Relaxed surfaces of RhBi (P63/mmc)

Miller indices refer to the conventional cell with roughly a = 4.1 Å, c = 5.7 Å. A slab's termination, or an adsorbate's site, needn't be the most stable one. Unless it was free, the lattice is the bulk crystal's, which may come from another functional.

A (10-10) slab (6 Bi and 6 Rh atoms), relaxed in r2SCAN:
12
Lattice="4.1299 0 0 0 5.691 0 0 0 23.9975" pbc="T T F"
Bi 0 4.268 7.315
Rh 2.065 2.875 8.562
Rh 2.065 5.662 8.562
Bi 0 1.423 9.57
Bi 2.065 4.268 10.831
Rh 0 0 11.999
Rh 0 2.845 11.999
Bi 2.065 1.423 13.167
Bi 0 4.268 14.427
Rh 2.065 0.029 15.436
Rh 2.065 2.816 15.436
Bi 0 1.423 16.682

A (10-10) slab with H added as an adsorbate (12 Bi, 1 H and 12 Rh atoms), relaxed in r2SCAN with the first 14 atoms held:
25
Lattice="4.1299 5.691 0 -4.1299 5.691 0 0 0 23.9975" pbc="T T F"
Bi 0 4.268 6.065
Bi 0 9.959 6.065
Rh -2.065 2.875 7.312
Rh 2.065 2.875 7.312
Rh -2.065 5.662 7.312
Rh 2.065 5.662 7.312
Bi 0 1.423 8.32
Bi 0 7.114 8.32
Bi -2.065 4.268 9.581
Bi 2.065 4.268 9.581
Rh 0 0 10.749
Rh 0 2.845 10.749
Rh 0 5.691 10.749
Rh 0 8.536 10.749
Bi -2.065 7.093 11.914
Bi 2.065 7.133 11.914
Bi 0.021 4.267 13.167
Bi -0.025 9.958 13.167
Rh 2.063 5.762 14.185
Rh -2.067 8.463 14.186
Rh -2.068 2.852 14.3
Rh -2.068 5.681 14.3
H -2.061 4.267 15.306
Bi -0.002 1.422 15.476
Bi -0.002 7.111 15.475

A (10-10) slab with S added as an adsorbate (12 Bi, 12 Rh and 1 S atoms), relaxed in r2SCAN with the first 14 atoms held:
25
Lattice="4.1299 5.691 0 -4.1299 5.691 0 0 0 23.9975" pbc="T T F"
Bi 0 4.268 6.065
Bi 0 9.959 6.065
Rh -2.065 2.875 7.312
Rh 2.065 2.875 7.312
Rh -2.065 5.662 7.312
Rh 2.065 5.662 7.312
Bi 0 1.423 8.32
Bi 0 7.114 8.32
Bi -2.065 4.268 9.581
Bi 2.065 4.268 9.581
Rh 0 0 10.749
Rh 0 2.845 10.749
Rh 0 5.691 10.749
Rh 0 8.536 10.749
Bi -2.065 7.126 11.94
Bi 2.065 7.096 11.927
Bi 0.068 4.275 13.158
Bi -0.068 9.966 13.155
Rh -2.067 2.884 14.254
Rh -2.066 5.665 14.292
Rh 2.067 5.779 14.272
Rh -2.064 8.46 14.276
Bi -0.002 1.439 15.545
Bi 0.003 7.124 15.545
S -2.068 4.257 16.059

A (10-10) slab with S added as an adsorbate (12 Bi, 12 Rh and 1 S atoms), relaxed in r2SCAN with the first 14 atoms held:
25
Lattice="4.1299 5.691 0 -4.1299 5.691 0 0 0 23.9975" pbc="T T F"
Bi 0 4.268 6.065
Bi 0 9.959 6.065
Rh -2.065 2.875 7.312
Rh 2.065 2.875 7.312
Rh -2.065 5.662 7.312
Rh 2.065 5.662 7.312
Bi 0 1.423 8.32
Bi 0 7.114 8.32
Bi -2.065 4.268 9.581
Bi 2.065 4.268 9.581
Rh 0 0 10.749
Rh 0 2.845 10.749
Rh 0 5.691 10.749
Rh 0 8.536 10.749
Bi -2.065 7.114 12.094
Bi 2.065 7.114 12.094
Bi 0 4.268 12.932
Bi 0 9.959 13.305
Rh -1.57 2.796 14.574
Rh 1.57 2.796 14.574
Rh -1.57 5.74 14.574
Rh 1.57 5.74 14.574
Bi 0 0.813 15.659
Bi 0 7.724 15.659
S 0 4.268 15.767
